Relaxed structures from a DFT study of an O vacancy near the interface of HfO2/SiO2 on Si(110)

They can include metastable forms and reference structures, such as a clean host or a free molecule. Learned potentials proposed many of the starting structures, and made any amorphous part.

A periodic cell (H4Hf34O129Si122, charge +2), relaxed in r2SCAN:
289
Lattice="10.8885 0 0 0 11.549 0 -0.6497 0.8591 35.8661" pbc="T T T"
Si 2.41 5.84 0.185
Si 6.713 7.934 0.235
Si 6.758 3.918 0.309
Si 8.019 5.957 0.262
Si 1.184 7.888 0.333
Si 2.556 9.834 0.272
Si 7.914 9.992 0.306
Si 2.586 2.105 0.444
Si 6.507 0.327 0.499
Si 8.104 2.009 0.485
Si 1.116 3.919 0.51
Si 1.236 0.196 0.554
Si 3.937 5.936 2.077
Si 5.356 4.035 2.241
Si 5.315 7.878 2.167
Si 3.9 9.77 2.23
Si 9.329 9.823 2.246
Si 3.934 2.148 2.349
Si 9.334 5.945 2.257
Si 10.716 7.886 2.28
Si 10.763 0.141 2.437
Si 5.189 0.178 2.38
Si 9.434 2.069 2.391
Si 10.696 4.024 2.417
Si 2.59 5.958 4.101
Si 6.623 7.866 4.144
Si 6.643 0.16 4.225
Si 2.544 2.13 4.245
Si 7.987 2.092 4.237
Si 6.66 4.042 4.202
Si 8.008 5.965 4.194
Si 1.189 7.863 4.201
Si 2.566 9.767 4.194
Si 7.995 9.782 4.191
Si 1.247 0.159 4.291
Si 1.207 4.059 4.28
Si 5.279 0.175 6.131
Si 10.721 0.169 6.149
Si 3.934 2.111 6.138
Si 5.285 4.037 6.114
Si 3.916 5.954 6.079
Si 9.36 5.962 6.124
Si 5.279 7.868 6.076
Si 10.739 7.869 6.142
Si 3.935 9.789 6.12
Si 9.361 9.787 6.127
Si 9.368 2.105 6.16
Si 10.723 4.042 6.196
Si 6.636 4.03 8.045
Si 7.986 5.963 8.027
Si 6.609 7.869 8.008
Si 7.974 9.787 8.049
Si 1.224 11.721 8.023
Si 6.631 11.731 8.05
Si 2.572 2.108 8.058
Si 7.998 2.109 8.087
Si 1.211 4.029 8.117
Si 2.578 5.942 8.05
Si 1.228 7.881 8.056
Si 2.582 9.801 8.059
Si 9.411 5.981 9.893
Si 5.241 7.866 9.927
Si 10.695 11.71 9.866
Si 3.892 2.116 10.009
Si 9.405 2.107 9.995
Si 5.305 4.008 9.992
Si -0.166 4.056 10.043
Si 3.914 5.912 10.015
Si -0.138 7.901 9.966
Si 3.908 9.808 10.026
Si 9.35 9.796 9.966
Si 5.267 11.733 9.965
Si 2.361 2.153 11.839
Si 6.849 4.004 11.8
Si 8.085 5.979 11.786
Si 6.692 7.855 11.753
Si 1.115 11.717 11.757
Si 6.676 11.756 11.836
Si 1.243 7.855 11.881
Si 8.024 9.799 11.93
Si 8.11 2.043 11.963
Si 2.541 5.924 11.972
Si 2.517 9.834 11.972
Si 1.026 4.055 12.097
Si 5.37 4.088 13.53
Si 5.163 0.447 13.584
Si 3.821 2.334 13.587
Si 5.36 7.988 13.639
Si 4.114 9.933 13.729
Si -0.143 11.68 13.708
Si 4.054 5.99 13.789
Si 9.277 5.977 13.792
Si -0.076 7.762 13.79
Si 9.482 9.66 13.83
Si 9.221 1.881 14.091
Si 10.444 3.967 14.107
O 1.199 11.79 14.725
H 5.865 0.736 14.84
H 8.279 6.187 14.881
O 6.363 8.304 14.914
O 3.271 2.757 15.132
O 5.621 3.941 15.214
O 0.817 7.794 15.222
O 3.484 5.466 15.294
O 8.761 9.322 15.303
O 8.247 1.484 15.414
O 3.93 9.77 15.386
O 0.264 4.184 15.634
Si 4.085 4.019 15.818
Si 7.254 9.223 15.871
O 6.826 10.778 16.079
Si 1.215 11.502 16.294
O 0.403 10.115 16.524
Si 7.579 0.577 16.588
Si 0.962 8.596 16.597
Si 3.468 9.936 16.889
O 2.671 11.347 16.977
O 0.466 1.124 17.066
Si -0.169 4.481 17.138
O 9.37 5.398 17.24
O 2.478 8.669 17.167
O 7.109 8.504 17.312
O 4.018 3.911 17.428
O 6.472 1.374 17.509
O 8.727 11.648 17.662
O 0.1 7.929 17.782
O 10.355 3.18 18.033
O 1.013 5.228 17.988
O 4.517 9.945 18.142
Si 0.414 1.946 18.419
Si 8.554 5.791 18.547
O 6.961 5.908 18.553
O 1.87 2.363 19.049
O 8.903 7.367 19.041
Si 6.463 1.764 19.077
Hf 6.767 7.946 19.096
Si 10.414 7.974 19.246
O 7.259 3.132 19.304
Hf 3.635 3.706 19.311
Hf 9.086 11.151 19.494
Si 1.208 5.466 19.578
O -0.161 1.044 19.689
O 4.712 7.904 19.679
Si 4.142 9.477 19.659
O 4.964 2.034 19.755
O 2.78 5.591 19.848
O 7.626 9.618 19.847
O 8.925 5.036 19.932
O 7.215 0.597 19.979
O 10.308 9.393 20.022
O 0.348 6.817 20.102
O 2.641 9.777 20.14
O 5.005 4.803 20.4
O 0.518 4.356 20.523
Hf 6.988 4.536 20.644
O 5.101 10.119 20.799
O 6.66 6.658 21.035
Hf 1.557 1.575 21.098
O 2.99 2.989 21.176
Hf 4.446 6.607 21.376
Hf 6.852 10.693 21.54
O 8.961 11.228 21.558
Hf 10.119 5.45 21.671
O 3.102 12.055 21.796
Hf 4.58 2.077 21.961
O 9.478 7.374 22.021
O 3.066 7.98 22.041
O 0.661 11.19 22.045
O 6.296 3.177 22.062
Hf 2.48 10.016 22.145
Hf 9.916 9.431 22.243
O 8.238 4.953 22.489
O 7.757 9.098 22.535
O 5.712 12.006 22.637
O 3.43 5.585 22.832
O 0.952 2.173 22.902
Hf 7.583 7.1 22.869
O 0.616 5.639 22.97
O 0.882 8.803 22.974
O 5.568 7.433 23.115
O 8.947 2.166 23.163
Hf 10.273 0.761 23.338
Hf 1.838 7.04 23.51
O 3.844 2.866 23.769
Hf 7.454 3.232 23.788
O 3.839 10.052 23.762
O 9.523 10.515 23.915
O 6.029 4.817 24.434
Hf 4.026 4.835 24.559
Hf 5.07 11.681 24.615
Hf 4.878 8.52 24.673
O 6.377 10.096 24.701
O 6.334 1.795 24.767
Hf 1.973 2.267 24.79
O 8.344 6.76 24.77
O 3.376 7.147 24.881
O 0.35 0.975 25.06
O 3.237 0.775 25.298
O 2.122 4.252 25.282
O 0.733 6.755 25.383
O 7.96 3.627 25.707
Hf 8.283 10.298 25.68
O 5.887 7.15 26.053
O 9.86 9.14 26.061
Hf 7.145 5.509 26.151
Hf 9.866 7.245 26.163
O 8.911 11.998 26.318
O 4.512 9.287 26.635
O 3.925 5.412 26.659
O 5.393 11.825 26.663
Hf 6.511 2.334 26.785
O 1.635 2.043 26.911
Hf 1.771 5.634 26.854
Hf -0.059 12.042 27.084
O 4.466 2.564 27.186
O 7.425 9.726 27.342
O 8.599 6.149 27.385
O 1.767 10.852 27.421
Hf 3.294 0.81 27.462
O 6.252 4.276 27.46
Hf 4.44 7.354 27.5
O 0.157 4.646 27.593
O 2.44 7.536 27.605
O -0.092 7.371 28.024
Hf 5.693 10.207 28.02
Hf 1.12 9.03 28.293
O 6.94 1.658 28.532
O -0.435 1.766 28.463
Hf 4.424 4.173 28.465
O 2.479 4.526 28.494
O -0.51 10.457 28.463
Hf 1.041 3.033 28.773
O 4.905 6.066 29.044
O 5.262 8.52 28.99
Hf 9.793 5.664 29.063
O 4.339 11.471 29.051
O 2.672 1.84 29.285
O 8.08 11.293 29.721
O 8.261 4.623 29.776
Si 9.546 10.635 29.868
Si 7.369 1.169 30.009
O 1.775 8.958 30.072
O 0.22 4.365 30.16
O 4.741 3.306 30.319
O 9.286 9.152 30.34
Hf 4.137 1.177 30.677
O 8.391 2.205 30.668
O 9.747 6.737 30.697
Hf 5.353 7.207 30.693
O 6.064 0.928 30.917
O -0.391 11.477 30.852
O 7.23 7.573 30.992
Si 8.199 3.746 31.132
Si 8.79 7.914 31.235
O 4.006 8.405 31.422
Si 2.407 8.478 31.516
O 0.455 2.314 31.576
Si 0.088 3.898 31.741
O 4.845 5.574 31.74
Si 5.22 4.029 31.754
O 6.814 3.89 31.936
O 1.82 7.016 31.879
Si -0.176 0.894 32.124
O 9.429 4.088 32.149
O 3.344 11.723 32.138
O 1.155 4.646 32.677
O 1.963 9.506 32.661
O 4.421 3.019 32.77
O 8.962 8.344 32.774
O 9.319 1.089 32.903
O 0.923 11.824 33.104
Si 1.31 6.2 33.179
Si 2.307 11.004 33.167
O -0.176 6.63 33.6
Si 9.588 7.667 34.091
Si 4.352 2.994 34.427
Si 8.974 1.114 34.486
O 2.29 6.433 34.458
O 2.774 10.901 34.714
O 8.151 2.458 34.882
O 2.806 3.017 34.884
O 5.126 4.353 34.882
O 8.444 6.844 34.871
H 5.157 8.765 34.91
O 8.184 11.291 34.853
O 5.038 1.628 34.964
O -0.612 8.818 34.989
O -0.496 1.21 35.209
H -0.471 4.619 35.226

A periodic cell (H4Hf34O129Si122), relaxed in r2SCAN:
289
Lattice="10.8885 0 0 0 11.549 0 -0.6497 0.8591 35.8661" pbc="T T T"
Si 2.367 5.834 0.139
Si 6.679 7.949 0.249
Si 2.519 9.809 0.209
Si 6.724 3.941 0.347
Si 7.985 5.973 0.265
Si 1.129 7.877 0.303
Si 7.871 10.011 0.33
Si 2.563 2.104 0.442
Si 1.22 0.187 0.541
Si 6.464 0.349 0.519
Si 8.062 2.029 0.523
Si 1.083 3.909 0.502
Si 3.889 5.939 2.062
Si 5.273 7.881 2.17
Si 3.849 9.77 2.202
Si 5.316 4.045 2.265
Si 9.31 5.946 2.255
Si 10.691 7.884 2.275
Si 9.307 9.825 2.255
Si 10.76 0.132 2.444
Si 5.144 0.174 2.39
Si 9.425 2.063 2.403
Si 3.9 2.151 2.358
Si 10.677 4.025 2.418
Si 2.564 5.959 4.101
Si 6.593 7.864 4.144
Si 6.615 0.155 4.226
Si 7.966 2.087 4.241
Si 6.636 4.04 4.212
Si 7.983 5.965 4.192
Si 1.161 7.862 4.2
Si 2.542 9.763 4.187
Si 7.971 9.779 4.198
Si 1.224 0.155 4.306
Si 2.518 2.129 4.256
Si 1.182 4.06 4.286
Si 5.26 0.169 6.136
Si 3.913 2.106 6.145
Si 5.266 4.033 6.124
Si 3.894 5.95 6.081
Si 9.335 5.959 6.124
Si 5.261 7.862 6.083
Si 10.717 7.864 6.145
Si 3.915 9.783 6.115
Si 9.335 9.781 6.137
Si 10.698 0.164 6.16
Si 9.343 2.1 6.168
Si 10.7 4.039 6.202
Si 7.969 5.956 8.032
Si 6.59 7.861 8.018
Si 1.205 11.713 8.03
Si 2.555 2.1 8.066
Si 7.98 2.101 8.1
Si 1.192 4.021 8.121
Si 6.617 4.023 8.053
Si 2.561 5.935 8.058
Si 1.209 7.874 8.059
Si 2.565 9.793 8.058
Si 7.957 9.78 8.063
Si 6.611 11.723 8.057
Si 9.402 5.969 9.892
Si 5.226 7.858 9.939
Si 10.682 11.7 9.876
Si 3.874 2.107 10.019
Si 9.39 2.095 10.008
Si 5.289 3.999 9.999
Si 3.897 5.904 10.027
Si -0.15 7.891 9.973
Si 3.887 9.798 10.029
Si 9.335 9.787 9.98
Si 5.249 11.722 9.972
Si -0.175 4.044 10.052
Si 6.843 3.991 11.795
Si 8.074 5.969 11.78
Si 6.686 7.846 11.76
Si 1.101 11.705 11.767
Si 6.661 11.739 11.84
Si 2.354 2.139 11.856
Si 1.225 7.841 11.893
Si 8.095 2.024 11.978
Si 2.533 5.916 11.992
Si 2.502 9.819 11.977
Si 8.02 9.789 11.95
Si 1.015 4.043 12.109
Si 5.366 4.078 13.522
Si 5.157 0.423 13.595
Si 3.825 2.321 13.6
Si 5.375 7.985 13.659
Si 4.106 9.912 13.729
Si -0.146 11.677 13.725
Si 4.063 5.983 13.807
Si 9.257 5.969 13.789
Si -0.091 7.752 13.809
Si 9.475 9.654 13.866
Si 9.206 1.861 14.115
Si 10.413 3.954 14.107
O 1.205 11.819 14.714
H 5.885 0.657 14.845
H 8.244 6.176 14.861
O 6.379 8.343 14.91
O 3.288 2.753 15.136
O 5.64 3.925 15.19
O 0.805 7.771 15.227
O 3.509 5.447 15.303
O 8.764 9.303 15.326
O 8.265 1.46 15.44
O 3.935 9.727 15.372
O 0.228 4.173 15.613
Si 4.118 4.001 15.846
Si 7.261 9.215 15.936
O 6.867 10.782 16.133
Si 1.248 11.508 16.288
O 0.436 10.116 16.466
Si 0.962 8.59 16.603
Si 7.65 0.56 16.67
Si 3.484 9.906 16.887
O 2.712 11.331 16.934
O 0.53 1.128 17.076
Si -0.212 4.469 17.126
O 2.483 8.648 17.148
O 9.313 5.362 17.21
O 7.101 8.462 17.337
O 4.087 3.885 17.435
O 6.559 1.388 17.566
O 8.826 11.631 17.689
O 0.097 7.964 17.789
O 0.956 5.255 17.927
O 10.37 3.152 18.009
O 4.534 9.916 18.12
Si 0.481 1.965 18.433
Si 8.558 5.8 18.55
O 6.971 5.934 18.585
O 1.936 2.397 19.033
O 8.942 7.37 19.029
Si 6.549 1.808 19.138
Hf 6.829 7.969 19.194
O 7.294 3.206 19.326
Si 10.449 7.97 19.281
Hf 3.726 3.746 19.359
Si 1.215 5.425 19.523
Hf 9.19 11.139 19.554
O -0.082 1.066 19.7
O 2.786 5.538 19.723
O 4.769 7.921 19.717
Si 4.195 9.488 19.667
O 5.05 2.048 19.808
O 7.7 9.684 19.789
O 8.973 5.049 19.918
O 7.349 0.664 20.015
O 0.4 6.79 20.073
O 10.363 9.378 20.062
O 2.698 9.806 20.143
O 0.536 4.309 20.467
O 5.051 4.888 20.456
Hf 7.038 4.601 20.7
O 5.182 10.178 20.74
Hf 1.617 1.613 21.118
O 6.774 6.738 21.07
O 3.062 3.027 21.177
Hf 4.609 6.693 21.499
Hf 6.913 10.746 21.538
O 9.042 11.226 21.614
Hf 10.164 5.41 21.661
O 3.177 0.552 21.812
Hf 4.632 2.121 22.03
O 9.517 7.317 21.974
O 0.769 11.29 22.048
O 6.332 3.229 22.11
O 3.198 8.048 22.073
Hf 2.53 10.071 22.152
O 7.736 9.132 22.418
Hf 9.885 9.37 22.409
O 8.289 4.926 22.474
O 5.763 12.027 22.645
O 3.499 5.632 22.837
O 0.978 2.258 22.885
O 0.726 5.661 22.874
O 0.96 8.836 22.94
Hf 7.774 7.133 23.049
O 8.949 2.186 23.186
O 5.706 7.378 23.197
Hf 10.311 0.805 23.299
Hf 1.895 7.077 23.487
O 3.83 2.923 23.78
O 3.92 10.072 23.754
Hf 7.491 3.28 23.855
O 9.652 10.579 23.994
O 5.995 4.748 24.548
Hf 4.006 4.881 24.606
Hf 5.134 11.669 24.622
Hf 4.963 8.538 24.672
O 6.464 10.104 24.723
O 6.307 1.826 24.767
Hf 1.989 2.311 24.79
O 8.45 6.214 24.765
O 3.433 7.187 24.873
O 0.357 1.041 25.035
O 3.273 0.793 25.267
O 2.102 4.288 25.308
O 0.73 6.775 25.281
Hf 8.436 10.086 25.659
O 7.933 3.532 25.825
Hf 9.814 7.27 25.955
O 5.937 7.134 26.063
Hf 7.144 5.464 26.228
O 8.946 11.87 26.298
O 10.224 9.186 26.422
O 4.586 9.308 26.605
O 3.884 5.456 26.685
O 5.392 11.834 26.674
Hf 6.461 2.317 26.803
O 1.648 2.036 26.891
Hf 1.658 5.731 26.897
Hf -0.093 12.026 27.044
O 4.413 2.568 27.191
O 7.486 9.654 27.337
O 1.75 10.844 27.337
Hf 3.272 0.768 27.416
O 8.589 6.282 27.376
O 6.219 4.242 27.543
O 0.096 4.534 27.525
Hf 4.431 7.383 27.467
O 2.458 7.642 27.51
O 0.079 7.094 27.877
Hf 5.773 10.217 27.991
Hf 0.938 9.019 28.062
O -0.468 1.761 28.435
Hf 4.345 4.192 28.437
O 6.912 1.576 28.535
O 2.405 4.588 28.501
O -0.492 10.56 28.559
Hf 1.01 3.021 28.684
Hf 9.782 5.627 28.954
O 4.847 6.09 29.043
O 5.288 8.542 28.965
O 4.33 11.448 29.032
O 2.645 1.83 29.256
O 8.24 4.586 29.693
O 8.039 11.268 29.808
O 1.56 8.905 29.926
Si 9.526 10.639 29.918
Si 7.329 1.155 30.029
O 0.191 4.321 30.126
O 4.665 3.316 30.315
O 9.24 9.129 30.299
Hf 4.09 1.158 30.608
O 9.686 6.708 30.607
O 8.353 2.198 30.679
Hf 5.276 7.241 30.653
O 6.016 0.959 30.94
O 7.166 7.568 31.007
O -0.452 11.438 30.976
Si 8.164 3.76 31.07
Si 8.741 7.878 31.169
O 3.842 8.406 31.283
Si 2.235 8.502 31.348
O 0.411 2.312 31.647
Si 0.044 3.898 31.7
Si 5.175 4.06 31.717
O 4.787 5.603 31.734
O 1.682 7.055 31.846
O 6.776 3.935 31.873
O 9.383 4.115 32.105
O 3.269 11.767 32.119
Si -0.223 0.909 32.186
O 1.842 9.555 32.511
O 1.104 4.657 32.651
O 8.957 8.302 32.72
O 4.418 3.081 32.798
O 9.264 1.13 32.952
Si 1.251 6.209 33.138
Si 2.238 11 33.105
O 0.867 11.851 33.2
O -0.22 6.593 33.662
Si 9.536 7.654 34.058
Si 4.333 3.031 34.428
O 2.248 6.437 34.423
Si 8.911 1.15 34.515
O 2.735 10.808 34.654
O 8.075 2.487 34.91
O 2.787 3.041 34.899
O 5.09 4.383 34.938
O 8.372 6.859 34.854
H 5.129 8.78 34.923
O 8.134 11.317 34.883
O 5.007 1.661 34.99
O 10.204 8.809 34.983
H -0.524 4.581 35.242
O -0.584 1.262 35.282

A periodic cell (H4Hf34O129Si122), relaxed in r2SCAN:
289
Lattice="10.8885 0 0 0 11.549 0 -0.6497 0.8591 35.8661" pbc="T T T"
Si 2.405 5.859 0.158
Si 8.027 6.02 0.236
Si 6.705 7.986 0.248
Si 6.775 3.972 0.316
Si 1.188 7.918 0.32
Si 2.539 9.875 0.261
Si 7.907 10.043 0.316
Si 1.218 0.237 0.531
Si 6.502 0.388 0.499
Si 2.576 2.146 0.459
Si 8.115 2.052 0.472
Si 1.102 3.955 0.525
Si 3.933 5.97 2.068
Si 9.334 5.991 2.247
Si 5.306 7.919 2.177
Si 3.893 9.815 2.223
Si 5.369 4.078 2.252
Si 10.724 7.924 2.277
Si 9.325 9.861 2.254
Si 5.192 0.22 2.386
Si 10.756 0.183 2.423
Si 9.428 2.111 2.393
Si 3.937 2.192 2.358
Si 10.691 4.067 2.432
Si 2.595 5.996 4.105
Si 6.641 0.198 4.237
Si 7.987 2.131 4.245
Si 6.662 4.083 4.217
Si 8.011 6.007 4.194
Si 1.192 7.902 4.203
Si 6.617 7.903 4.159
Si 2.57 9.808 4.195
Si 7.994 9.818 4.203
Si 1.246 0.199 4.278
Si 2.548 2.171 4.253
Si 1.207 4.1 4.294
Si 5.282 0.212 6.149
Si 10.727 0.206 6.142
Si 5.289 4.076 6.131
Si 3.914 5.991 6.092
Si 9.362 6.002 6.131
Si 5.282 7.903 6.101
Si 10.747 7.906 6.149
Si 3.935 9.826 6.129
Si 9.362 9.822 6.138
Si 3.934 2.15 6.15
Si 9.37 2.142 6.169
Si 10.727 4.081 6.213
Si 1.229 0.206 8.016
Si 7.994 6 8.044
Si 6.611 7.902 8.04
Si 6.635 0.218 8.071
Si 2.576 2.146 8.072
Si 8.005 2.144 8.102
Si 1.21 4.065 8.139
Si 6.642 4.067 8.062
Si 2.584 5.977 8.072
Si 1.231 7.916 8.069
Si 2.59 9.835 8.074
Si 7.978 9.821 8.063
Si 9.411 6.016 9.92
Si 10.697 11.739 9.852
Si 9.406 2.136 10.017
Si 3.898 2.154 10.024
Si 5.319 4.043 10.015
Si 3.921 5.946 10.042
Si -0.132 7.934 9.983
Si 5.254 7.9 9.976
Si 3.918 9.841 10.046
Si 9.349 9.828 9.981
Si 5.276 11.769 9.994
Si -0.163 4.09 10.073
Si 1.131 11.739 11.727
Si 2.364 2.183 11.845
Si 6.862 4.033 11.826
Si 8.089 6.018 11.822
Si 6.692 7.895 11.825
Si 1.253 7.892 11.896
Si 6.67 11.788 11.882
Si 8.126 2.07 11.999
Si 2.55 5.958 12.001
Si 8.029 9.837 11.951
Si 2.546 9.862 11.998
Si 1.031 4.087 12.128
Si 5.367 4.101 13.544
Si 5.152 0.455 13.642
Si 3.818 2.348 13.602
Si -0.116 11.706 13.677
Si 4.069 6.012 13.825
Si 9.294 6.017 13.823
Si -0.061 7.809 13.812
Si 5.39 8.01 13.753
Si 4.107 9.935 13.819
Si 9.483 9.7 13.851
Si 9.249 1.904 14.137
Si 10.459 4.014 14.162
O 1.311 11.785 14.579
H 5.86 0.798 14.879
H 8.306 6.226 14.92
O 3.267 2.782 15.134
O 6.349 8.288 15.064
O 5.62 3.944 15.215
O 0.859 7.862 15.213
O 3.497 5.473 15.309
O 8.741 9.353 15.292
O 8.231 1.479 15.394
O 3.835 9.726 15.443
O 0.297 4.304 15.642
Si 4.093 4.025 15.86
Si 7.279 9.236 15.987
O 6.802 10.79 16.095
Si 1.274 11.577 16.171
O 0.415 10.223 16.384
Si 7.582 0.584 16.613
Si 0.901 8.692 16.594
O 0.507 1.283 16.776
Si 3.431 9.968 16.975
O 2.675 11.411 16.954
Si -0.028 4.595 17.189
O 2.374 8.757 17.279
O 4.042 3.916 17.45
O 9.491 5.443 17.417
O 7.269 8.562 17.447
O 6.521 1.421 17.538
O 8.76 11.615 17.596
O -0.137 8.113 17.664
O 1.185 5.412 17.899
O 10.54 3.248 18.024
Si 0.52 1.921 18.241
O 4.542 10.015 18.151
O 7.148 5.885 18.72
Si 8.739 5.734 18.799
O 1.984 2.225 18.89
Si 6.51 1.817 19.124
Si 10.528 8.077 19.248
O 9.079 7.3 19.299
Hf 6.963 7.958 19.281
O -0.063 0.893 19.385
O 7.335 3.161 19.364
Hf 3.639 3.752 19.368
Si 1.399 5.734 19.504
Hf 9.106 11.113 19.453
Si 4.359 9.645 19.749
O 4.998 2.083 19.767
O 2.989 5.735 19.762
O 4.9 8.053 19.768
O 0.771 7.17 19.935
O 7.288 0.638 19.979
O 10.412 9.504 19.981
O 7.78 9.612 20.053
O 9.074 4.894 20.153
O 2.846 9.967 20.197
O 0.744 4.536 20.314
O 5.022 4.761 20.558
Hf 1.585 1.33 20.841
Hf 7.021 4.554 20.753
O 5.342 10.312 20.827
O 2.898 2.927 21.078
O 6.751 6.691 21.071
Hf 4.514 6.664 21.397
O 9.156 11.408 21.471
Hf 10.3 4.349 21.832
Hf 7.019 11.003 21.787
O 0.33 2.372 21.899
O 0.756 11.203 21.912
O 3.074 0.59 22.034
Hf 4.495 2.173 22.007
O 3.113 7.987 22.024
O 6.357 3.099 22.096
O 9.48 7.602 22.178
Hf 2.482 10.036 22.191
Hf 10.026 9.552 22.283
O 5.525 0.551 22.683
O 3.401 5.589 22.77
O 0.501 5.535 22.869
Hf 7.805 6.968 22.872
O 7.928 9.523 22.877
O 0.955 8.794 22.96
Hf 10.021 1.041 23.09
O 5.669 7.381 23.142
O 9.311 3.043 23.184
Hf 1.758 6.968 23.394
O 7.987 0.841 23.488
Hf 7.417 2.909 23.835
O 3.702 2.971 23.758
O 3.7 9.986 23.843
O 10.008 10.721 23.925
O 5.959 4.602 24.505
Hf 4.011 4.967 24.558
Hf 4.878 8.478 24.621
O 6.172 10.134 24.594
Hf 4.853 11.654 24.571
O 0.313 1.444 24.733
O 8.387 6.278 24.716
O 3.323 7.092 24.816
O 6.004 1.793 24.905
Hf 2.02 2.382 24.919
Hf 8.217 10.485 25.08
O 3.08 0.763 25.331
O 2.119 4.38 25.326
O 0.712 6.777 25.306
O 9.332 8.883 25.514
O 7.843 3.398 25.796
O 5.879 7.034 26
Hf 9.764 7.144 26.018
Hf 7.11 5.334 26.114
O 8.987 12.023 26.107
O 4.588 9.238 26.614
O 3.903 5.468 26.718
O 5.134 11.78 26.668
Hf 6.348 2.256 26.826
Hf 1.753 5.763 26.848
O 1.6 2.073 26.904
O 7.417 10.055 26.939
Hf -0.141 12.121 26.896
O 4.329 2.547 27.293
O 1.696 10.822 27.338
O 8.523 6.135 27.373
Hf 3.218 0.733 27.486
Hf 4.518 7.403 27.495
O 6.21 4.188 27.552
O 0.114 4.725 27.561
O 2.476 7.614 27.634
O -0.131 7.444 27.881
Hf 5.845 10.3 27.926
O -0.513 1.8 28.324
Hf 1.097 9.047 28.269
O 10.306 10.516 28.318
O 6.779 1.237 28.467
Hf 4.352 4.228 28.459
O 2.397 4.554 28.49
Hf 0.989 3.038 28.707
O 5.504 8.538 28.924
Hf 9.748 5.67 28.98
O 4.9 6.1 29.073
O 4.245 11.413 29.077
O 2.534 1.797 29.317
O 8.24 4.624 29.746
Si 9.543 10.628 29.76
O 8.007 11.137 29.828
Si 7.275 1.035 29.994
O 0.15 4.302 30.132
O 1.723 8.986 30.082
O 9.47 9.111 30.227
O 4.649 3.306 30.321
O 8.306 2.153 30.503
Hf 4.057 1.145 30.618
Hf 5.445 7.256 30.633
O 9.81 6.703 30.666
O -0.434 11.527 30.744
O 5.993 0.913 30.951
Si 8.157 3.68 31.047
O 7.328 7.627 30.98
Si 8.898 7.928 31.164
O 4.014 8.392 31.31
Si 2.421 8.464 31.469
O 0.45 2.285 31.647
Si 0.038 3.862 31.708
Si 5.202 4.042 31.715
O 4.949 5.614 31.717
O 6.786 3.793 31.879
O 1.832 7.004 31.866
Si -0.221 0.856 32.074
O 9.368 3.99 32.103
O 3.267 11.765 32.141
O 1.079 4.65 32.654
O 9.085 8.417 32.697
O 2.052 9.447 32.688
O 4.392 3.121 32.804
O 9.269 1.065 32.864
Si 1.291 6.194 33.149
Si 2.266 10.981 33.139
O 0.813 11.675 33.055
O -0.172 6.651 33.632
Si 9.605 7.73 34.048
Si 4.338 3.071 34.434
O 2.274 6.407 34.444
Si 8.975 1.14 34.452
O 2.729 10.949 34.7
O 8.41 6.954 34.815
O 8.156 2.482 34.875
O 2.795 3.08 34.911
O 5.106 4.421 34.93
H 5.143 8.819 34.93
O 8.198 11.324 34.879
O 5.024 1.701 34.983
O -0.61 8.863 34.986
O -0.48 1.264 35.156
H -0.496 4.644 35.252
